Relaxed structures from a DFT study of a Ge vacancy near the interface of SiO2 on Si0.75Ge0.25(001) strained to Si

They can include metastable forms and reference structures, such as a clean host or a free molecule. Learned potentials proposed many of the starting structures, and made any amorphous part.

A periodic cell (Ge19H6O69Si113, charge +1, net moment 1 μB), relaxed in r2SCAN:
207
Lattice="10.8886 0 0 0 10.8886 0 0.5327 0.1803 30.2467" pbc="T T T"
O 2.816 8.165 0.17
O 8.336 2.673 0.265
Si 4.385 4.102 0.639
Si 1.657 7.072 0.609
Si 3.934 9.292 0.637
Si 1.267 1.252 0.712
Si 9.135 9.076 0.737
Si 7.244 1.541 0.769
Si 9.45 3.746 0.845
Si 7.448 7.344 0.763
Si 2.805 5.386 1.869
Si 5.667 2.74 2.05
Si 8.316 5.487 1.972
Si 0.084 8.171 1.969
Si 5.577 8.164 1.952
Si 2.809 10.89 1.976
Si 8.282 10.813 2.097
Si 0.048 2.575 2.196
Si 4.207 1.364 3.323
Si 1.5 4.034 3.336
Si 4.202 6.733 3.276
Si 6.992 4.107 3.399
Si 9.696 6.767 3.379
Si 1.462 9.51 3.351
Si 6.851 9.509 3.415
Si 9.609 1.232 3.523
Si 2.873 2.713 4.723
Si 2.861 8.126 4.665
Si 8.291 8.139 4.721
Si 8.301 2.706 4.784
Ge 0.132 5.369 4.769
Ge 5.527 5.389 4.76
Ge 5.497 10.865 4.791
Ge 0.114 10.77 4.853
Ge 1.53 6.783 6.143
Si 4.149 9.449 6.145
Ge 1.519 1.339 6.156
Ge 6.924 1.354 6.181
Si 4.188 4.012 6.182
Si 9.656 4.008 6.18
Ge 6.941 6.782 6.152
Si 9.607 9.42 6.207
Si 8.297 5.369 7.531
Si 5.533 8.131 7.532
Si 2.835 10.81 7.544
Si 5.539 2.673 7.581
Si 11.009 2.671 7.558
Si 2.863 5.393 7.555
Si 10.998 8.094 7.557
Si 8.279 10.826 7.559
Si 4.184 1.273 8.911
Si 9.642 1.306 8.914
Si 1.509 4.003 8.898
Si 6.94 4.021 8.904
Si 9.643 6.722 8.901
Si 4.199 6.773 8.925
Si 1.479 9.452 8.909
Si 6.913 9.454 8.901
Si 8.281 8.092 10.243
Si 2.877 2.67 10.27
Si 8.291 2.678 10.291
Ge 11.003 5.341 10.292
Ge 5.571 5.376 10.304
Si 2.847 8.134 10.309
Ge 5.498 10.755 10.326
Ge 10.986 10.799 10.312
Ge 1.547 1.297 11.68
Ge 6.919 1.288 11.666
Si 4.206 4.005 11.686
Si 9.655 3.974 11.704
Ge 1.51 6.731 11.698
Ge 6.96 6.763 11.728
Si 9.596 9.399 11.655
Si 4.17 9.395 11.807
Si 10.934 8.052 13.038
Si 8.211 10.721 13.019
Si 11.031 2.636 13.052
Si 5.523 2.657 13.103
Si 2.899 5.359 13.087
Si 8.352 5.4 13.116
Si 5.536 8.008 13.198
Si 2.864 10.845 13.16
Si 9.641 1.175 14.239
Si 7.132 3.837 14.293
Si 1.428 9.387 14.333
Si 1.513 4.006 14.391
Si 9.655 6.758 14.55
Si 6.858 9.449 14.485
Si 4.202 1.365 14.573
Si 4.278 6.547 14.625
Si 8.448 2.568 15.724
Si 2.837 8.116 15.695
Si 10.919 10.703 15.665
Ge 11.122 5.392 15.849
Si 3.082 3.023 15.858
Si 8.237 8.142 15.852
Ge 5.585 10.883 15.947
O 1.09 0.858 16.352
Si 4.32 4.903 16.582
Si 10.124 3.596 17
Si 1.863 6.579 17.137
Si 3.964 9.563 17.113
Si 7.299 1.155 17.182
Si 9.391 9.717 17.157
O 2.425 2.674 17.368
Si 0.917 2.034 17.459
O 3.173 5.646 17.519
O 5.552 4.424 17.559
Ge 7.021 7.269 17.683
O 8.369 10.9 17.711
H 2.999 10.48 17.779
H 9.605 3.926 18.339
O 6.79 2.167 18.367
O 10.074 8.943 18.424
O 1.194 7.168 18.493
Si 5.381 8.622 18.667
O 0.456 1.31 18.826
Si 6.318 3.669 18.801
O 7.601 4.573 19.237
Si 10.73 7.679 19.221
O 9.694 6.422 19.281
O 5.939 9.979 19.418
Si 8.096 6.119 19.482
O 4.82 7.624 19.843
O 5.339 3.51 20.063
Si 10.895 1.356 20.383
O 9.286 1.243 20.643
O 4.666 1.019 20.742
O 11.158 8.231 20.673
O 0.497 2.78 20.938
Si 5.598 10.604 20.879
O 7.8 6.487 21.035
O 0.662 10.91 21.049
Si 4.601 2.581 21.17
O 3.069 3.02 21.224
Si 4.589 7.857 21.438
O 6.985 0.168 21.548
O 1.555 5.137 21.616
Si 10.896 9.529 21.608
O 4.841 9.441 21.73
O 9.282 9.734 21.685
Si 8.564 0.299 21.766
Si 1.645 3.508 21.807
O 3.078 7.403 21.768
O 5.602 6.962 22.32
Si 7.073 6.307 22.475
O 5.319 2.752 22.606
Si 2.337 6.201 22.557
O 7.011 4.738 22.872
O 0.634 9.267 23.057
O 8.801 0.899 23.241
O 1.364 3.031 23.317
O 3.468 5.322 23.317
Si 6.211 3.573 23.673
O 1.37 6.824 23.679
O 7.844 7.101 23.65
H 1.852 3.406 24.058
Si 0.695 8.177 24.24
O 7.173 2.543 24.459
Si 8.078 1.213 24.648
O 10.123 7.785 24.743
O 5.283 4.271 24.803
Si 3.913 5.116 24.85
Si 8.642 7.281 25.045
O 7.171 10.822 25.116
O 2.714 4.234 25.511
O 1.52 8.809 25.453
O 4.101 6.544 25.57
O 9.264 1.502 25.707
O 8.69 5.844 25.809
O 5.445 8.831 25.931
O 7.975 8.422 25.984
Si 6.872 9.594 26.146
H 2.965 10.696 26.312
O 0.739 2.691 26.361
Si 4.571 7.656 26.652
Si 2.229 9.498 26.726
Si 10.134 2.238 26.843
Si 2.007 3.582 26.814
O 9.361 3.615 27.238
Si 8.956 5.188 27.267
O 3.277 8.381 27.307
O 3.094 2.643 27.55
O 5.264 4.178 27.649
O 6.889 10.23 27.64
O 1.595 4.792 27.792
O 5.44 6.854 27.771
O 1.107 9.932 27.817
O 10.329 1.154 28.045
O 5.336 1.468 27.992
O 10.155 6.035 27.983
O 7.596 5.322 28.12
Si 4.536 2.846 28.243
Si 6.011 5.452 28.348
Si 6.123 0.253 28.727
Si 0.571 5.52 28.8
Si 11.001 10.758 28.788
O 9.896 9.734 29.408
O 1.387 6.713 29.526
H 7.691 7.294 29.577
O 5.09 10.198 29.552
O 7.202 0.938 29.709
O 4.376 3.14 29.833
O 10.935 4.432 29.87
H 2.348 2.376 29.984
O 5.731 5.375 29.953
O 0.902 0.359 30.11

A periodic cell (Ge19H6O69Si113, charge +2), relaxed in r2SCAN:
207
Lattice="10.8886 0 0 0 10.8886 0 0.5327 0.1803 30.2467" pbc="T T T"
O 2.82 8.173 0.164
O 8.346 2.675 0.265
Si 4.393 4.102 0.63
Si 1.663 7.079 0.596
Si 3.94 9.299 0.621
Si 1.266 1.257 0.706
Si 7.446 7.34 0.746
Si 9.134 9.07 0.717
Si 7.254 1.543 0.761
Si 9.457 3.75 0.841
Si 2.811 5.391 1.861
Si 5.58 8.167 1.94
Si 5.67 2.737 2.046
Si 8.311 5.49 1.967
Si 0.083 8.172 1.961
Si 2.81 10.894 1.967
Si 8.291 10.81 2.09
Si 0.059 2.584 2.196
Si 4.208 1.364 3.312
Si 1.506 4.043 3.329
Si 4.204 6.74 3.26
Si 1.462 9.512 3.335
Si 6.99 4.104 3.389
Si 9.695 6.768 3.368
Si 6.854 9.509 3.401
Si 9.615 1.235 3.508
Si 2.874 2.714 4.713
Ge 5.521 5.392 4.749
Si 2.858 8.126 4.657
Si 8.289 8.139 4.712
Si 8.301 2.703 4.777
Ge 0.129 5.371 4.763
Ge 0.114 10.768 4.846
Ge 5.497 10.864 4.781
Ge 1.518 1.343 6.14
Ge 1.525 6.784 6.132
Ge 6.94 6.774 6.134
Si 4.149 9.448 6.13
Ge 6.923 1.349 6.17
Si 4.183 4.017 6.169
Si 9.656 4.004 6.169
Si 9.602 9.42 6.195
Si 11.006 2.663 7.548
Si 2.843 5.384 7.549
Si 8.292 5.363 7.518
Si 5.529 8.119 7.511
Si 10.989 8.091 7.545
Si 2.837 10.816 7.527
Si 5.542 2.684 7.563
Si 8.273 10.819 7.554
Si 4.185 1.292 8.884
Si 9.633 1.307 8.903
Si 1.485 4.002 8.904
Si 6.949 4.013 8.902
Si 9.631 6.716 8.886
Si 4.191 6.763 8.9
Si 6.9 9.436 8.883
Si 1.471 9.46 8.882
Si 8.269 8.072 10.234
Si 2.877 2.672 10.26
Si 8.296 2.664 10.293
Ge 10.95 5.319 10.297
Ge 5.559 5.368 10.282
Si 2.836 8.134 10.262
Ge 5.503 10.77 10.276
Ge 10.978 10.795 10.292
Ge 6.911 1.264 11.647
Ge 1.484 6.738 11.636
Si 9.579 9.396 11.633
Ge 1.523 1.309 11.662
Si 4.227 3.984 11.68
Ge 6.939 6.749 11.725
Si 4.145 9.437 11.726
Si 9.601 3.982 11.759
Si 2.895 5.393 13.007
Si 10.907 8.028 13
Si 8.234 10.723 13.01
Si 5.543 2.595 13.061
Si 11.046 2.647 13.061
Si 5.535 8.108 13.094
Si 2.833 10.826 13.115
Si 8.207 5.309 13.169
Si 9.647 1.188 14.258
Si 1.331 9.422 14.3
Si 1.6 4.027 14.356
Si 4.173 1.322 14.507
Si 6.893 3.854 14.526
Si 9.578 6.732 14.463
Si 4.143 6.788 14.452
Si 6.854 9.471 14.474
Si 8.43 2.524 15.693
O 4.865 6.012 15.739
Si 2.81 8.248 15.669
Si 10.903 10.727 15.669
Si 3.207 3.05 15.813
Ge 11.03 5.303 15.752
Si 8.208 8.098 15.825
Ge 5.579 10.908 15.935
Si 5.199 4.438 16.089
O 1.117 0.825 16.388
Si 1.454 6.856 16.872
Si 10.109 3.535 16.997
Si 3.974 9.607 17.139
Si 7.319 1.145 17.201
Si 9.37 9.697 17.168
O 2.48 2.746 17.298
Si 0.99 2.054 17.443
O 5.712 4.363 17.645
O 8.343 10.854 17.719
Ge 7.125 7.296 17.759
H 3.044 10.5 17.88
H 9.651 3.956 18.332
O 1.123 7.276 18.384
O 6.881 2.099 18.458
O 9.998 8.951 18.48
Si 5.37 8.6 18.671
O 0.568 1.373 18.845
Si 6.432 3.6 18.899
O 7.703 4.526 19.34
Si 10.709 7.724 19.273
O 9.742 6.422 19.356
O 5.942 9.953 19.404
Si 8.158 6.072 19.574
O 4.794 7.599 19.828
O 5.424 3.475 20.134
Si 10.962 1.374 20.392
O 9.35 1.227 20.62
O 11.236 8.263 20.682
O 4.705 0.994 20.77
Si 5.64 10.579 20.88
O 0.523 2.796 20.977
O 7.838 6.493 21.096
O 0.74 10.931 21.054
Si 4.635 2.552 21.215
O 3.107 3.013 21.215
Si 4.591 7.835 21.435
O 7.05 11.015 21.503
O 1.592 5.134 21.626
Si 10.981 9.559 21.641
O 4.891 9.407 21.726
O 9.367 9.746 21.716
Si 8.62 0.3 21.757
Si 1.693 3.508 21.829
O 3.078 7.407 21.778
O 5.588 6.905 22.288
Si 7.059 6.28 22.514
Si 2.359 6.198 22.58
O 5.32 2.713 22.665
O 7.019 4.705 22.877
O 0.734 9.279 23.077
O 8.812 0.934 23.221
O 1.435 3.023 23.338
O 3.496 5.323 23.331
Si 6.224 3.554 23.71
O 1.388 6.813 23.699
O 7.759 7.097 23.707
H 1.915 3.401 24.083
Si 0.701 8.166 24.249
O 7.192 2.536 24.497
Si 8.107 1.208 24.649
O 10.088 7.791 24.626
O 5.307 4.28 24.828
Si 3.934 5.122 24.869
Si 8.64 7.28 25.051
O 7.216 10.802 25.101
O 2.733 4.239 25.521
O 1.454 8.751 25.526
O 4.115 6.554 25.577
O 9.3 1.489 25.699
O 8.728 5.842 25.804
O 5.484 8.825 25.922
O 8.019 8.422 26.018
Si 6.907 9.591 26.148
H 2.934 10.68 26.236
O 0.755 2.692 26.358
Si 4.596 7.668 26.654
Si 2.228 9.494 26.73
Si 10.153 2.236 26.841
Si 2.021 3.58 26.818
O 9.373 3.609 27.234
Si 8.971 5.182 27.263
O 3.309 8.407 27.305
O 3.104 2.637 27.549
O 5.264 4.186 27.65
O 6.908 10.242 27.634
O 1.609 4.788 27.798
O 5.457 6.862 27.778
O 1.154 9.957 27.855
O 10.343 1.158 28.048
O 5.353 1.478 27.985
O 10.165 6.032 27.984
O 7.605 5.318 28.106
Si 4.544 2.849 28.239
Si 6.023 5.455 28.344
Si 6.135 0.26 28.717
Si 0.583 5.522 28.797
Si 11.009 10.764 28.797
O 9.9 9.725 29.391
O 1.396 6.722 29.514
O 5.098 10.205 29.54
H 7.689 7.289 29.561
O 7.213 0.939 29.705
O 4.378 3.139 29.83
O 10.948 4.44 29.876
H 2.34 2.359 29.953
O 5.749 5.371 29.952
O 0.865 0.363 30.147

A periodic cell (Ge19H6O69Si113, charge +2), relaxed in r2SCAN:
207
Lattice="10.8886 0 0 0 10.8886 0 0.5327 0.1803 30.2467" pbc="T T T"
O 2.82 8.168 0.173
O 8.344 2.673 0.268
Si 4.383 4.104 0.631
Si 1.66 7.075 0.602
Si 3.938 9.296 0.63
Si 1.266 1.25 0.7
Si 9.134 9.074 0.721
Si 7.247 1.544 0.761
Si 9.459 3.748 0.836
Si 7.448 7.341 0.752
Si 2.807 5.389 1.871
Si 5.582 8.164 1.948
Si 5.666 2.741 2.046
Si 8.317 5.487 1.967
Si 0.082 8.175 1.964
Si 2.81 10.893 1.972
Si 8.286 10.811 2.092
Si 0.059 2.578 2.191
Si 4.209 1.364 3.316
Si 1.504 4.037 3.333
Si 4.205 6.736 3.269
Si 1.463 9.512 3.34
Si 6.993 4.108 3.389
Si 9.696 6.769 3.371
Si 6.854 9.509 3.409
Si 9.613 1.236 3.509
Si 2.875 2.712 4.722
Si 2.861 8.128 4.663
Si 8.293 8.138 4.721
Si 8.302 2.706 4.779
Ge 0.132 5.371 4.766
Ge 5.53 5.392 4.757
Ge 0.114 10.771 4.848
Ge 5.5 10.866 4.787
Ge 1.52 1.336 6.149
Ge 1.531 6.783 6.136
Ge 6.943 6.78 6.148
Si 4.152 9.45 6.138
Ge 6.926 1.353 6.174
Si 4.192 4.012 6.175
Si 9.657 4.008 6.172
Si 9.609 9.422 6.201
Si 8.298 5.366 7.53
Si 5.532 8.129 7.529
Si 2.836 10.808 7.541
Si 5.543 2.673 7.579
Si 11.009 2.669 7.555
Si 2.865 5.391 7.552
Si 11.001 8.093 7.556
Si 8.279 10.825 7.557
Si 4.186 1.272 8.905
Si 9.642 1.306 8.909
Si 1.511 4 8.89
Si 6.942 4.019 8.903
Si 9.645 6.719 8.895
Si 4.201 6.771 8.919
Si 1.482 9.451 8.905
Si 6.912 9.452 8.894
Si 8.279 8.088 10.236
Si 2.878 2.668 10.265
Si 8.292 2.674 10.294
Ge 11.002 5.333 10.289
Ge 5.57 5.373 10.303
Si 2.849 8.13 10.307
Ge 5.5 10.755 10.322
Ge 10.989 10.798 10.307
Si 9.594 9.395 11.643
Ge 1.547 1.297 11.672
Ge 6.911 1.29 11.663
Si 4.207 3.998 11.684
Si 9.655 3.974 11.705
Ge 1.511 6.723 11.687
Ge 6.964 6.76 11.722
Si 4.168 9.396 11.8
Si 10.936 8.047 13.02
Si 8.217 10.723 13.006
Si 11.037 2.635 13.051
Si 5.534 2.665 13.104
Si 2.896 5.353 13.081
Si 8.334 5.38 13.114
Si 5.534 8.001 13.188
Si 2.86 10.845 13.154
Si 9.633 1.186 14.232
Si 7.075 3.892 14.343
Si 1.422 9.38 14.318
Si 1.518 4.004 14.396
Si 9.676 6.729 14.525
Si 6.842 9.468 14.468
Si 4.2 1.367 14.557
Si 4.271 6.548 14.616
Si 10.883 10.677 15.631
Si 8.441 2.58 15.696
Si 2.827 8.11 15.678
Si 8.204 8.089 15.789
Si 3.088 3.012 15.862
Ge 11.121 5.379 15.861
Ge 5.582 10.894 15.945
O 1.043 0.779 16.4
Si 4.314 4.918 16.572
Si 10.119 3.573 16.994
Si 1.857 6.585 17.132
Si 3.957 9.56 17.087
Si 7.292 1.191 17.163
Si 9.343 9.714 17.182
O 2.415 2.63 17.352
Si 0.904 2.003 17.464
O 3.162 5.649 17.514
O 5.584 4.558 17.565
Ge 7.161 7.396 17.745
O 8.348 10.919 17.712
H 3.007 10.461 17.795
O 6.767 2.224 18.325
H 9.607 3.907 18.337
O 10.051 8.946 18.434
O 1.208 7.209 18.483
Si 5.363 8.658 18.669
O 0.449 1.313 18.847
Si 6.314 3.723 18.786
O 7.614 4.611 19.224
Si 10.761 7.709 19.238
O 9.737 6.438 19.31
O 5.941 10.008 19.398
Si 8.155 6.115 19.533
O 4.854 7.628 19.831
O 5.336 3.554 20.042
Si 10.894 1.386 20.405
O 4.68 1.055 20.714
O 9.284 1.269 20.652
O 11.193 8.278 20.675
O 0.495 2.819 20.932
Si 5.6 10.635 20.867
O 7.833 6.501 21.062
O 0.666 10.952 21.087
Si 4.604 2.615 21.154
O 3.071 3.046 21.206
Si 4.603 7.874 21.431
O 6.989 0.178 21.538
O 1.562 5.164 21.614
Si 10.904 9.562 21.627
O 3.095 7.413 21.748
O 4.835 9.463 21.698
O 9.286 9.748 21.666
Si 8.566 0.313 21.768
Si 1.65 3.535 21.803
O 5.625 6.995 22.314
Si 7.086 6.327 22.503
O 5.33 2.78 22.583
Si 2.353 6.221 22.556
O 7.016 4.758 22.884
O 0.62 9.287 23.078
O 8.804 0.897 23.246
O 1.374 3.048 23.308
O 3.485 5.342 23.312
Si 6.214 3.583 23.672
O 1.395 6.853 23.676
O 7.856 7.125 23.669
H 1.861 3.417 24.054
Si 0.706 8.191 24.257
O 7.172 2.545 24.448
Si 8.078 1.217 24.651
O 5.281 4.271 24.802
Si 3.916 5.124 24.849
O 10.143 7.773 24.766
Si 8.656 7.29 25.067
O 7.171 10.826 25.116
O 2.71 4.242 25.498
O 1.535 8.829 25.461
O 4.104 6.546 25.577
O 9.26 1.511 25.71
O 8.684 5.847 25.82
O 5.459 8.827 25.924
O 7.995 8.437 26
Si 6.879 9.599 26.148
H 2.983 10.711 26.327
O 0.738 2.696 26.355
Si 4.58 7.661 26.653
Si 2.246 9.512 26.736
Si 10.136 2.243 26.843
Si 2.006 3.588 26.803
O 9.365 3.618 27.247
Si 8.957 5.189 27.275
O 3.292 8.391 27.313
O 3.095 2.652 27.539
O 5.266 4.185 27.649
O 6.888 10.236 27.64
O 1.597 4.8 27.782
O 5.451 6.861 27.774
O 1.125 9.941 27.83
O 10.334 1.157 28.045
O 5.334 1.476 27.992
O 10.155 6.041 27.989
O 7.6 5.32 28.134
Si 4.533 2.854 28.236
Si 6.015 5.457 28.349
Si 6.122 0.261 28.722
Si 0.576 5.525 28.793
Si 11.002 10.76 28.786
O 9.893 9.73 29.396
O 1.393 6.716 29.521
H 7.687 7.292 29.568
O 5.091 10.206 29.552
O 7.204 0.944 29.706
O 4.367 3.146 29.829
O 10.947 4.435 29.867
H 2.344 2.357 29.955
O 5.73 5.38 29.956
O 0.88 0.354 30.128

A periodic cell (Ge19H6O69Si113, charge +2), relaxed in r2SCAN:
207
Lattice="10.8886 0 0 0 10.8886 0 0.5327 0.1803 30.2467" pbc="T T T"
O 2.812 8.155 0.179
O 8.335 2.664 0.268
Si 4.362 4.101 0.65
Si 1.656 7.063 0.62
Si 3.921 9.288 0.646
Si 1.256 1.235 0.706
Si 9.125 9.066 0.723
Si 7.235 1.542 0.775
Si 9.451 3.733 0.846
Si 7.441 7.332 0.754
Si 2.795 5.38 1.888
Si 5.573 8.153 1.946
Si 8.308 5.476 1.964
Si 0.071 8.161 1.966
Si 2.791 10.876 1.984
Si 5.651 2.731 2.051
Si 8.274 10.8 2.09
Si 0.045 2.558 2.197
Si 4.198 1.346 3.322
Si 1.493 4.014 3.34
Si 4.203 6.724 3.277
Si 6.984 4.093 3.392
Si 9.688 6.75 3.373
Si 1.451 9.491 3.353
Si 6.848 9.49 3.41
Si 9.605 1.211 3.517
Si 2.866 2.69 4.723
Si 2.856 8.108 4.663
Si 8.284 8.118 4.717
Si 8.295 2.686 4.773
Ge 0.12 5.349 4.766
Ge 5.523 5.373 4.758
Ge 5.49 10.843 4.784
Ge 0.103 10.749 4.855
Ge 1.527 6.757 6.133
Si 4.147 9.426 6.141
Ge 1.514 1.314 6.155
Ge 6.921 1.33 6.168
Si 4.184 3.991 6.172
Si 9.649 3.979 6.174
Ge 6.943 6.755 6.15
Si 9.598 9.394 6.203
Si 8.294 5.335 7.529
Si 2.851 5.359 7.545
Si 5.53 8.1 7.523
Si 10.993 8.063 7.543
Si 2.834 10.785 7.539
Si 8.27 10.799 7.55
Si 11.002 2.64 7.553
Si 5.54 2.653 7.564
Si 4.192 1.257 8.89
Si 9.626 1.281 8.907
Si 1.501 3.971 8.897
Si 6.938 3.984 8.905
Si 4.19 6.738 8.907
Si 9.651 6.683 8.891
Si 1.47 9.422 8.895
Si 6.905 9.424 8.89
Si 8.288 8.053 10.217
Si 2.885 2.638 10.257
Si 8.282 2.633 10.293
Ge 5.554 5.34 10.29
Ge 10.992 5.291 10.297
Si 2.834 8.094 10.283
Ge 5.503 10.74 10.3
Ge 10.976 10.766 10.292
Si 9.59 9.361 11.637
Ge 1.538 1.264 11.655
Ge 6.895 1.252 11.678
Si 4.212 3.957 11.689
Si 9.623 3.951 11.717
Ge 1.514 6.687 11.689
Ge 6.953 6.742 11.694
Si 4.148 9.389 11.745
Si 11.045 2.606 13.022
Si 10.931 8.004 13.022
Si 8.222 10.675 13
Si 5.517 2.597 13.093
Si 2.927 5.336 13.085
Si 8.271 5.324 13.096
Si 5.543 8.048 13.104
Si 2.828 10.776 13.131
Si 9.677 1.117 14.202
Si 6.961 3.911 14.435
Si 1.525 3.986 14.373
Si 1.407 9.314 14.359
Si 4.146 1.288 14.522
Si 4.341 6.618 14.545
Si 9.579 6.727 14.476
Si 6.834 9.436 14.477
Si 8.453 2.516 15.564
Si 2.921 8.073 15.706
Si 10.867 10.616 15.653
Si 3.02 2.906 15.849
Ge 11.006 5.294 15.787
Si 5.458 4.929 15.928
Si 8.152 8.043 15.851
Ge 5.557 10.885 15.935
O 4.223 3.936 16.275
O 1.008 0.737 16.436
Si 1.504 6.769 16.933
Si 10.038 3.509 16.968
Si 7.282 1.243 17.08
Si 3.977 9.55 17.143
Si 9.264 9.72 17.184
O 2.34 2.626 17.333
Si 0.845 1.974 17.472
O 6.132 5.068 17.524
O 8.293 10.962 17.684
Ge 7.092 7.138 17.801
H 2.999 10.417 17.855
O 6.82 2.412 18.161
H 9.486 3.916 18.272
O 1.068 7.41 18.343
O 9.85 8.996 18.533
Si 6.481 3.888 18.743
Si 5.359 8.569 18.7
O 0.417 1.306 18.871
Si 10.695 7.826 19.284
O 6.023 9.909 19.384
O 7.75 4.592 19.484
O 9.79 6.487 19.464
Si 8.221 6.14 19.689
O 5.295 3.689 19.802
O 4.794 7.613 19.893
Si 10.897 1.444 20.434
O 4.814 1.14 20.505
O 9.291 1.326 20.693
O 0.399 8.397 20.654
Si 5.638 10.668 20.787
O 0.518 2.895 20.889
Si 4.659 2.7 20.954
O 3.11 3.076 21.05
O 0.692 0.159 21.164
O 7.833 6.634 21.163
O 7.008 0.176 21.512
Si 4.568 7.966 21.48
O 1.627 5.206 21.572
O 4.778 9.576 21.637
O 9.325 9.775 21.64
Si 1.723 3.574 21.728
Si 10.947 9.634 21.657
Si 8.58 0.324 21.773
O 3.067 7.511 21.828
O 5.407 2.894 22.369
O 5.614 7.142 22.388
Si 2.345 6.265 22.571
Si 7.061 6.446 22.591
O 6.985 4.873 22.941
O 0.629 9.313 23.107
O 1.513 3.036 23.223
O 8.807 0.853 23.269
O 3.485 5.398 23.319
Si 6.194 3.61 23.594
O 1.323 6.844 23.663
O 7.838 7.221 23.759
H 1.933 3.427 23.998
O 7.14 2.536 24.332
Si 0.705 8.206 24.278
Si 8.041 1.224 24.642
O 5.207 4.176 24.744
O 10.147 7.833 24.826
Si 3.9 5.111 24.852
Si 8.663 7.347 25.147
O 7.13 10.845 25.126
O 2.665 4.256 25.476
O 1.595 8.813 25.451
O 4.146 6.508 25.604
O 9.198 1.558 25.712
O 8.689 5.891 25.866
O 5.465 8.811 25.927
O 8.014 8.495 26.081
Si 6.859 9.623 26.176
O 0.714 2.687 26.327
H 3.001 10.704 26.365
Si 4.594 7.648 26.672
Si 10.115 2.248 26.843
Si 1.97 3.594 26.786
Si 2.26 9.5 26.752
O 9.376 3.636 27.262
Si 8.951 5.202 27.313
O 3.3 8.372 27.326
O 3.068 2.674 27.525
O 5.237 4.204 27.649
O 6.844 10.267 27.657
O 1.546 4.804 27.756
O 5.467 6.871 27.802
O 1.106 9.918 27.813
O 10.32 1.139 28.018
O 5.297 1.494 28.004
O 10.13 6.057 28.047
Si 4.499 2.875 28.24
O 7.584 5.295 28.153
Si 6.003 5.454 28.373
Si 6.081 0.283 28.745
Si 0.565 5.517 28.815
Si 10.991 10.748 28.775
O 9.885 9.723 29.394
O 1.405 6.694 29.532
H 7.68 7.286 29.569
O 5.054 10.221 29.567
O 7.173 0.958 29.717
O 4.33 3.167 29.828
O 10.952 4.411 29.879
H 2.344 2.35 29.976
O 5.718 5.374 29.975
O 0.881 0.352 30.102
